Relaxed structures from a DFT study of O3 adsorbed on bare amorphous InGaZnO4

They can include metastable forms and reference structures, such as a clean host or a free molecule. Learned potentials proposed many of the starting structures, and made any amorphous part.

A slab (Ga12H6In12O54Zn12), relaxed in r2SCAN+rVV10 with the first 49 atoms held:
96
Lattice="10.829 0 0 0.3179 10.7511 0 0 0 28" pbc="T T F"
H 6.159 1.301 5.038
H 9.985 6.903 5
O 6.706 1.677 5.732
H 1.831 8.44 5.737
O 10.09 6.826 5.95
H 6.772 5.285 6.134
O 8.868 9.608 6.05
O 2.513 8.651 6.381
H 3.297 10.146 6.561
Zn 3.717 7.121 6.902
Zn 6.086 3.032 7.03
O 6.423 4.947 6.963
O 2.601 5.678 7.016
In 7.698 0.346 7.124
Zn 0.766 6.134 7.088
Ga 9.493 8.29 7.071
O 3.888 10.652 7.162
O 5.386 7.717 7.442
O 4.489 2.702 8.114
O 0.259 7.92 8.051
O 1.716 3.176 8.243
Zn 1.709 9.127 8.236
Ga 4.83 9.322 8.173
O 7.258 2.042 8.269
In 2.622 1.39 8.402
H 9.552 5.044 8.396
O 10.501 5.272 8.447
O 8.415 7.617 8.45
O 6.345 10.305 8.376
In 3.377 4.463 8.578
In 6.727 6.307 8.645
O 9.246 10.389 8.787
O 0.994 0.127 8.881
O 3.435 8.629 9.243
In 5.629 1.426 9.6
O 8.09 4.944 9.619
O 4.987 5.459 9.582
Ga 10.218 0.599 9.681
O 9.913 2.411 9.734
Zn 8.079 2.971 9.749
In 10.23 7.105 9.838
In 7.68 9.351 9.783
In 0.573 3.853 9.89
O 3.678 0.929 10.12
O 2.184 5.177 10.183
Zn 4.381 7.154 10.381
O 6.287 7.765 10.385
O 6.467 2.804 10.964
Zn 2.419 8.977 10.968
O 6.558 0.066 11.001
O 0.61 8.427 10.962
O 10.43 5.523 11.19
O 8.831 8.291 11.185
Zn 5.691 4.552 11.29
O 1.5 2.47 11.424
Ga 8.698 4.99 11.425
O 9.984 0.293 11.519
Ga 2.929 1.28 11.797
O 3.232 7.316 11.917
Ga 7.12 7.505 12.113
Ga 10.216 9.255 12.069
In 2.362 5.394 12.229
O 7.151 5.655 12.158
O 9.029 3.414 12.322
O 2.87 10.268 12.282
In 10.649 2.017 12.636
O 4.257 4.573 12.601
In 6.42 1.182 12.672
O 4.364 1.689 12.889
O 5.786 8.369 13.254
Zn 3.897 8.453 13.369
O 8.344 7.805 13.557
Ga 4.702 3.289 13.847
O 1.214 4.722 13.819
O 10.69 9.596 13.828
O 6.544 2.902 13.934
O 1.381 1.5 14.014
Zn 1.877 10.407 13.985
Ga 8.286 3.38 14.053
O 7.506 10.633 14.186
O 9.388 1.929 14.396
Ga 7.052 8.904 14.502
O 2.514 8.743 14.649
Zn 9.06 0.09 14.662
O 8.861 4.956 14.843
Zn 0.776 8.181 14.982
Ga 8.6 6.809 15.097
In 1.951 3.082 15.223
Ga 10.758 5.065 15.166
O 3.9 3.333 15.43
O 10.434 6.86 15.521
O 7.444 7.911 16
O 0.482 3.853 16.35
O 9.195 10.033 16.595
O 0.531 9.634 16.674
O 10.24 9.733 17.303

A slab (Ga12H6In12O54Zn12), relaxed in r2SCAN+rVV10 with the first 49 atoms held:
96
Lattice="10.829 0 0 0.3179 10.7511 0 0 0 28" pbc="T T F"
H 6.159 1.301 5.038
H 9.985 6.903 5
O 6.706 1.677 5.732
H 1.831 8.44 5.737
O 10.09 6.826 5.95
H 6.772 5.285 6.134
O 8.868 9.608 6.05
O 2.513 8.651 6.381
H 3.297 10.146 6.561
Zn 3.717 7.121 6.902
Zn 6.086 3.032 7.03
O 6.423 4.947 6.963
O 2.601 5.678 7.016
In 7.698 0.346 7.124
Zn 0.766 6.134 7.088
Ga 9.493 8.29 7.071
O 3.888 10.652 7.162
O 5.386 7.717 7.442
O 4.489 2.702 8.114
O 0.259 7.92 8.051
O 1.716 3.176 8.243
Zn 1.709 9.127 8.236
Ga 4.83 9.322 8.173
O 7.258 2.042 8.269
In 2.622 1.39 8.402
H 9.552 5.044 8.396
O 10.501 5.272 8.447
O 8.415 7.617 8.45
O 6.345 10.305 8.376
In 3.377 4.463 8.578
In 6.727 6.307 8.645
O 9.246 10.389 8.787
O 0.994 0.127 8.881
O 3.435 8.629 9.243
In 5.629 1.426 9.6
O 8.09 4.944 9.619
O 4.987 5.459 9.582
Ga 10.218 0.599 9.681
O 9.913 2.411 9.734
Zn 8.079 2.971 9.749
In 10.23 7.105 9.838
In 7.68 9.351 9.783
In 0.573 3.853 9.89
O 3.678 0.929 10.12
O 2.184 5.177 10.183
Zn 4.381 7.154 10.381
O 6.287 7.765 10.385
O 6.467 2.804 10.964
Zn 2.419 8.977 10.968
O 6.567 0.067 11.003
O 0.613 8.421 10.97
O 10.429 5.523 11.19
O 8.834 8.29 11.175
Zn 5.697 4.553 11.287
O 1.502 2.447 11.38
Ga 8.691 5.007 11.422
O 9.975 0.282 11.515
Ga 2.932 1.26 11.815
O 3.243 7.316 11.921
Ga 7.122 7.518 12.121
Ga 10.212 9.245 12.07
In 2.385 5.393 12.23
O 7.146 5.667 12.159
O 9.01 3.415 12.289
O 2.884 10.244 12.311
In 10.631 2.033 12.573
O 4.269 4.554 12.603
In 6.436 1.166 12.68
O 4.384 1.669 12.889
O 5.804 8.408 13.246
Zn 3.909 8.5 13.345
O 8.372 7.814 13.548
O 1.476 1.548 13.85
Ga 4.72 3.271 13.848
O 1.242 4.706 13.812
O 10.718 9.597 13.828
O 6.565 2.88 13.939
Ga 8.306 3.376 14.038
Zn 1.895 10.441 14.044
O 7.539 10.62 14.221
O 9.436 1.937 14.354
Ga 7.067 8.879 14.53
Zn 9.067 0.093 14.645
O 2.523 8.757 14.658
O 8.88 4.946 14.82
Zn 0.806 8.107 14.863
Ga 10.774 5.039 15.149
Ga 8.612 6.8 15.097
In 1.976 3.053 15.245
O 3.925 3.29 15.433
O 10.467 6.842 15.482
O 7.433 7.853 15.99
O 1.298 0.628 16.24
O 0.476 3.812 16.325
O 10.461 10.49 16.406
O 0.089 0.772 16.652

A slab (Ga12H6In12O54Zn12), relaxed in r2SCAN+rVV10 with the first 49 atoms held:
96
Lattice="10.829 0 0 0.3179 10.7511 0 0 0 28" pbc="T T F"
H 6.159 1.301 5.038
H 9.985 6.903 5
O 6.706 1.677 5.732
H 1.831 8.44 5.737
O 10.09 6.826 5.95
H 6.772 5.285 6.134
O 8.868 9.608 6.05
O 2.513 8.651 6.381
H 3.297 10.146 6.561
Zn 3.717 7.121 6.902
Zn 6.086 3.032 7.03
O 6.423 4.947 6.963
O 2.601 5.678 7.016
In 7.698 0.346 7.124
Zn 0.766 6.134 7.088
Ga 9.493 8.29 7.071
O 3.888 10.652 7.162
O 5.386 7.717 7.442
O 4.489 2.702 8.114
O 0.259 7.92 8.051
O 1.716 3.176 8.243
Zn 1.709 9.127 8.236
Ga 4.83 9.322 8.173
O 7.258 2.042 8.269
In 2.622 1.39 8.402
H 9.552 5.044 8.396
O 10.501 5.272 8.447
O 8.415 7.617 8.45
O 6.345 10.305 8.376
In 3.377 4.463 8.578
In 6.727 6.307 8.645
O 9.246 10.389 8.787
O 0.994 0.127 8.881
O 3.435 8.629 9.243
In 5.629 1.426 9.6
O 8.09 4.944 9.619
O 4.987 5.459 9.582
Ga 10.218 0.599 9.681
O 9.913 2.411 9.734
Zn 8.079 2.971 9.749
In 10.23 7.105 9.838
In 7.68 9.351 9.783
In 0.573 3.853 9.89
O 3.678 0.929 10.12
O 2.184 5.177 10.183
Zn 4.381 7.154 10.381
O 6.287 7.765 10.385
O 6.467 2.804 10.964
Zn 2.419 8.977 10.968
O 0.575 8.471 10.919
O 6.604 0.098 10.971
O 10.423 5.549 11.199
Zn 5.713 4.571 11.297
O 1.518 2.493 11.411
Ga 8.69 5.011 11.428
O 8.767 8.314 11.356
O 10.002 0.332 11.538
Ga 2.915 1.272 11.791
O 3.186 7.298 11.898
Ga 10.233 9.304 12.056
In 2.374 5.355 12.226
O 7.166 5.709 12.176
Ga 7.078 7.561 12.17
O 9.016 3.413 12.284
O 2.798 10.286 12.274
In 6.386 1.231 12.621
In 10.695 2.089 12.647
O 4.283 4.595 12.609
O 4.339 1.706 12.883
O 5.686 8.574 13.005
Zn 3.837 8.469 13.341
O 1.206 4.607 13.763
O 6.531 2.924 13.906
Ga 4.694 3.302 13.857
O 7.967 7.829 13.933
O 10.641 9.553 13.859
O 1.387 1.504 14.033
Ga 8.276 3.346 14.023
Zn 1.895 10.425 14.037
O 7.464 10.706 14.134
Zn 9.002 0.098 14.395
O 9.404 1.926 14.367
Ga 6.687 9.096 14.478
O 2.492 8.741 14.651
O 8.886 4.881 14.806
Zn 0.829 8.026 14.79
Ga 10.774 4.99 15.123
Ga 8.575 6.68 15.193
In 1.982 3.048 15.283
O 10.457 6.801 15.349
O 3.925 3.336 15.449
O 5.575 8.796 15.895
O 0.51 3.852 16.363
O 7.76 7.023 16.791
O 7.653 8.511 16.818
O 6.37 8.862 17.11

A slab (Ga12H6In12O54Zn12), relaxed in r2SCAN+rVV10 with the first 49 atoms held:
96
Lattice="10.829 0 0 0.3179 10.7511 0 0 0 28" pbc="T T F"
H 6.159 1.301 5.038
H 9.985 6.903 5
O 6.706 1.677 5.732
H 1.831 8.44 5.737
O 10.09 6.826 5.95
H 6.772 5.285 6.134
O 8.868 9.608 6.05
O 2.513 8.651 6.381
H 3.297 10.146 6.561
Zn 3.717 7.121 6.902
Zn 6.086 3.032 7.03
O 6.423 4.947 6.963
O 2.601 5.678 7.016
In 7.698 0.346 7.124
Zn 0.766 6.134 7.088
Ga 9.493 8.29 7.071
O 3.888 10.652 7.162
O 5.386 7.717 7.442
O 4.489 2.702 8.114
O 0.259 7.92 8.051
O 1.716 3.176 8.243
Zn 1.709 9.127 8.236
Ga 4.83 9.322 8.173
O 7.258 2.042 8.269
In 2.622 1.39 8.402
H 9.552 5.044 8.396
O 10.501 5.272 8.447
O 8.415 7.617 8.45
O 6.345 10.305 8.376
In 3.377 4.463 8.578
In 6.727 6.307 8.645
O 9.246 10.389 8.787
O 0.994 0.127 8.881
O 3.435 8.629 9.243
In 5.629 1.426 9.6
O 8.09 4.944 9.619
O 4.987 5.459 9.582
Ga 10.218 0.599 9.681
O 9.913 2.411 9.734
Zn 8.079 2.971 9.749
In 10.23 7.105 9.838
In 7.68 9.351 9.783
In 0.573 3.853 9.89
O 3.678 0.929 10.12
O 2.184 5.177 10.183
Zn 4.381 7.154 10.381
O 6.287 7.765 10.385
O 6.467 2.804 10.964
Zn 2.419 8.977 10.968
O 6.573 0.066 10.999
O 0.616 8.419 10.975
O 10.431 5.529 11.193
O 8.836 8.296 11.173
O 1.511 2.453 11.332
Zn 5.704 4.552 11.282
Ga 8.695 5.005 11.419
O 9.987 0.281 11.514
Ga 2.931 1.277 11.834
O 3.251 7.313 11.93
Ga 7.143 7.517 12.118
Ga 10.212 9.249 12.075
In 2.402 5.377 12.222
O 7.152 5.666 12.16
O 9.02 3.41 12.275
O 2.915 10.23 12.321
In 10.663 2.034 12.551
O 4.282 4.544 12.607
In 6.471 1.145 12.688
O 4.415 1.656 12.879
O 5.852 8.424 13.254
Zn 3.958 8.49 13.336
O 8.416 7.789 13.539
O 1.564 1.511 13.762
Ga 4.746 3.253 13.842
O 1.244 4.659 13.788
O 10.763 9.578 13.82
O 6.588 2.862 13.945
Ga 8.325 3.361 14.023
Zn 1.924 10.425 14.037
O 7.626 10.622 14.214
O 9.489 1.95 14.332
Ga 7.143 8.89 14.524
O 2.535 8.736 14.635
Zn 9.162 0.125 14.733
Zn 0.827 8.027 14.738
O 8.893 4.92 14.831
Ga 10.784 4.984 15.143
Ga 8.647 6.781 15.089
In 1.989 3.012 15.18
O 3.931 3.273 15.419
O 10.512 6.794 15.45
O 0.757 0.396 15.992
O 7.483 7.848 15.982
O 0.515 3.759 16.312
O 10.048 10.105 16.556
O 0.492 10.345 16.818

A slab (Ga12H6In12O54Zn12), relaxed in r2SCAN+rVV10 with the first 49 atoms held:
96
Lattice="10.829 0 0 0.3179 10.7511 0 0 0 28" pbc="T T F"
H 6.159 1.301 5.038
H 9.985 6.903 5
O 6.706 1.677 5.732
H 1.831 8.44 5.737
O 10.09 6.826 5.95
H 6.772 5.285 6.134
O 8.868 9.608 6.05
O 2.513 8.651 6.381
H 3.297 10.146 6.561
Zn 3.717 7.121 6.902
Zn 6.086 3.032 7.03
O 6.423 4.947 6.963
O 2.601 5.678 7.016
In 7.698 0.346 7.124
Zn 0.766 6.134 7.088
Ga 9.493 8.29 7.071
O 3.888 10.652 7.162
O 5.386 7.717 7.442
O 4.489 2.702 8.114
O 0.259 7.92 8.051
O 1.716 3.176 8.243
Zn 1.709 9.127 8.236
Ga 4.83 9.322 8.173
O 7.258 2.042 8.269
In 2.622 1.39 8.402
H 9.552 5.044 8.396
O 10.501 5.272 8.447
O 8.415 7.617 8.45
O 6.345 10.305 8.376
In 3.377 4.463 8.578
In 6.727 6.307 8.645
O 9.246 10.389 8.787
O 0.994 0.127 8.881
O 3.435 8.629 9.243
In 5.629 1.426 9.6
O 8.09 4.944 9.619
O 4.987 5.459 9.582
Ga 10.218 0.599 9.681
O 9.913 2.411 9.734
Zn 8.079 2.971 9.749
In 10.23 7.105 9.838
In 7.68 9.351 9.783
In 0.573 3.853 9.89
O 3.678 0.929 10.12
O 2.184 5.177 10.183
Zn 4.381 7.154 10.381
O 6.287 7.765 10.385
O 6.467 2.804 10.964
Zn 2.419 8.977 10.968
O 6.554 0.066 11.001
O 0.616 8.408 10.987
O 10.436 5.522 11.191
O 8.841 8.284 11.171
Zn 5.694 4.556 11.297
O 1.49 2.467 11.406
Ga 8.7 4.998 11.419
O 9.966 0.283 11.523
Ga 2.904 1.27 11.782
O 3.232 7.324 11.92
Ga 7.135 7.508 12.117
Ga 10.215 9.244 12.072
In 2.358 5.405 12.228
O 7.159 5.656 12.161
O 9.01 3.411 12.295
O 2.844 10.272 12.302
In 10.633 2.033 12.607
O 4.256 4.588 12.616
In 6.374 1.171 12.672
O 4.332 1.704 12.87
O 5.787 8.325 13.196
Zn 3.915 8.465 13.374
O 8.339 7.862 13.56
Ga 4.681 3.287 13.842
O 1.215 4.718 13.818
O 6.519 2.892 13.93
O 10.679 9.6 13.854
O 1.318 1.499 13.993
Ga 8.259 3.391 14.027
Zn 2.032 10.447 14.1
O 7.471 10.613 14.181
Zn 9.009 0.106 14.407
O 9.361 1.94 14.369
O 2.484 8.683 14.642
Ga 6.936 8.886 14.557
O 8.841 4.957 14.812
Zn 0.756 8.066 14.764
O 4.958 9.993 15.005
Ga 8.558 6.818 15.082
In 1.913 3.057 15.227
Ga 10.73 5.051 15.159
O 3.88 3.257 15.434
O 10.417 6.853 15.472
O 3.065 0.426 15.883
O 7.351 7.828 15.983
O 4.339 10.363 16.092
O 0.467 3.859 16.351

A slab (Ga12H6In12O54Zn12), relaxed in r2SCAN+rVV10 with the first 49 atoms held:
96
Lattice="10.829 0 0 0.3179 10.7511 0 0 0 28" pbc="T T F"
H 6.159 1.301 5.038
H 9.985 6.903 5
O 6.706 1.677 5.732
H 1.831 8.44 5.737
O 10.09 6.826 5.95
H 6.772 5.285 6.134
O 8.868 9.608 6.05
O 2.513 8.651 6.381
H 3.297 10.146 6.561
Zn 3.717 7.121 6.902
Zn 6.086 3.032 7.03
O 6.423 4.947 6.963
O 2.601 5.678 7.016
In 7.698 0.346 7.124
Zn 0.766 6.134 7.088
Ga 9.493 8.29 7.071
O 3.888 10.652 7.162
O 5.386 7.717 7.442
O 4.489 2.702 8.114
O 0.259 7.92 8.051
O 1.716 3.176 8.243
Zn 1.709 9.127 8.236
Ga 4.83 9.322 8.173
O 7.258 2.042 8.269
In 2.622 1.39 8.402
H 9.552 5.044 8.396
O 10.501 5.272 8.447
O 8.415 7.617 8.45
O 6.345 10.305 8.376
In 3.377 4.463 8.578
In 6.727 6.307 8.645
O 9.246 10.389 8.787
O 0.994 0.127 8.881
O 3.435 8.629 9.243
In 5.629 1.426 9.6
O 8.09 4.944 9.619
O 4.987 5.459 9.582
Ga 10.218 0.599 9.681
O 9.913 2.411 9.734
Zn 8.079 2.971 9.749
In 10.23 7.105 9.838
In 7.68 9.351 9.783
In 0.573 3.853 9.89
O 3.678 0.929 10.12
O 2.184 5.177 10.183
Zn 4.381 7.154 10.381
O 6.287 7.765 10.385
O 6.467 2.804 10.964
Zn 2.419 8.977 10.968
O 6.56 0.067 11
O 0.61 8.422 10.976
O 10.432 5.522 11.19
O 8.832 8.289 11.179
Zn 5.698 4.554 11.29
O 1.498 2.471 11.416
Ga 8.697 4.995 11.424
O 9.986 0.282 11.515
Ga 2.93 1.291 11.799
O 3.237 7.319 11.919
Ga 7.133 7.516 12.118
Ga 10.208 9.246 12.084
In 2.365 5.394 12.226
O 7.154 5.665 12.16
O 9.018 3.408 12.299
O 2.875 10.271 12.277
In 10.639 2.012 12.617
O 4.261 4.574 12.599
In 6.429 1.167 12.682
O 4.371 1.687 12.885
O 5.803 8.396 13.241
Zn 3.923 8.436 13.371
O 8.373 7.826 13.555
Ga 4.708 3.286 13.842
O 1.218 4.705 13.806
O 10.702 9.615 13.833
O 6.547 2.896 13.934
Zn 1.848 10.387 13.945
O 1.397 1.483 13.98
Ga 8.289 3.379 14.037
O 7.532 10.632 14.197
O 9.404 1.943 14.379
Ga 7.067 8.903 14.52
O 2.505 8.732 14.603
Zn 9.081 0.111 14.729
O 8.869 4.954 14.811
Ga 10.757 5.071 15.137
Ga 8.588 6.802 15.1
Zn 0.743 8.238 15.073
In 1.944 3.062 15.2
O 3.888 3.325 15.417
O 10.431 6.851 15.52
O 7.378 7.841 15.973
O 0.467 3.836 16.319
O 0.65 9.703 16.605
O 9.31 10.214 16.652
O 10.379 9.833 17.312

A slab (Ga12H6In12O54Zn12), relaxed in r2SCAN+rVV10 with the first 49 atoms held:
96
Lattice="10.829 0 0 0.3179 10.7511 0 0 0 28" pbc="T T F"
H 6.159 1.301 5.038
H 9.985 6.903 5
O 6.706 1.677 5.732
H 1.831 8.44 5.737
O 10.09 6.826 5.95
H 6.772 5.285 6.134
O 8.868 9.608 6.05
O 2.513 8.651 6.381
H 3.297 10.146 6.561
Zn 3.717 7.121 6.902
Zn 6.086 3.032 7.03
O 6.423 4.947 6.963
O 2.601 5.678 7.016
In 7.698 0.346 7.124
Zn 0.766 6.134 7.088
Ga 9.493 8.29 7.071
O 3.888 10.652 7.162
O 5.386 7.717 7.442
O 4.489 2.702 8.114
O 0.259 7.92 8.051
O 1.716 3.176 8.243
Zn 1.709 9.127 8.236
Ga 4.83 9.322 8.173
O 7.258 2.042 8.269
In 2.622 1.39 8.402
H 9.552 5.044 8.396
O 10.501 5.272 8.447
O 8.415 7.617 8.45
O 6.345 10.305 8.376
In 3.377 4.463 8.578
In 6.727 6.307 8.645
O 9.246 10.389 8.787
O 0.994 0.127 8.881
O 3.435 8.629 9.243
In 5.629 1.426 9.6
O 8.09 4.944 9.619
O 4.987 5.459 9.582
Ga 10.218 0.599 9.681
O 9.913 2.411 9.734
Zn 8.079 2.971 9.749
In 10.23 7.105 9.838
In 7.68 9.351 9.783
In 0.573 3.853 9.89
O 3.678 0.929 10.12
O 2.184 5.177 10.183
Zn 4.381 7.154 10.381
O 6.287 7.765 10.385
O 6.467 2.804 10.964
Zn 2.419 8.977 10.968
O 6.577 0.069 10.997
O 0.619 8.421 10.97
O 10.429 5.528 11.192
O 8.84 8.298 11.169
O 1.514 2.455 11.31
Zn 5.706 4.553 11.285
Ga 8.694 5.004 11.419
O 9.989 0.281 11.513
Ga 2.935 1.289 11.845
O 3.255 7.31 11.932
Ga 7.157 7.519 12.117
Ga 10.215 9.248 12.075
In 2.407 5.367 12.224
O 7.153 5.669 12.161
O 9.012 3.405 12.269
O 2.937 10.222 12.323
In 10.667 2.044 12.534
O 4.288 4.539 12.614
In 6.495 1.151 12.685
O 4.436 1.651 12.871
O 5.88 8.436 13.256
Zn 3.99 8.473 13.331
O 8.443 7.788 13.533
O 1.611 1.511 13.695
Ga 4.751 3.242 13.847
O 1.243 4.632 13.774
O 10.791 9.58 13.808
O 6.6 2.862 13.952
Ga 8.339 3.362 14.028
Zn 1.941 10.427 14.031
O 7.678 10.628 14.202
O 9.525 1.966 14.332
Ga 7.181 8.902 14.52
O 2.553 8.731 14.613
Zn 9.212 0.14 14.749
Zn 0.832 8.039 14.742
O 8.91 4.923 14.828
Ga 10.804 4.981 15.141
Ga 8.666 6.781 15.088
In 1.976 2.971 15.189
O 3.921 3.241 15.415
O 10.532 6.792 15.448
O 0.863 0.422 15.903
O 7.505 7.854 15.976
O 0.529 3.762 16.315
O 10.162 10.129 16.55
O 0.612 10.37 16.784
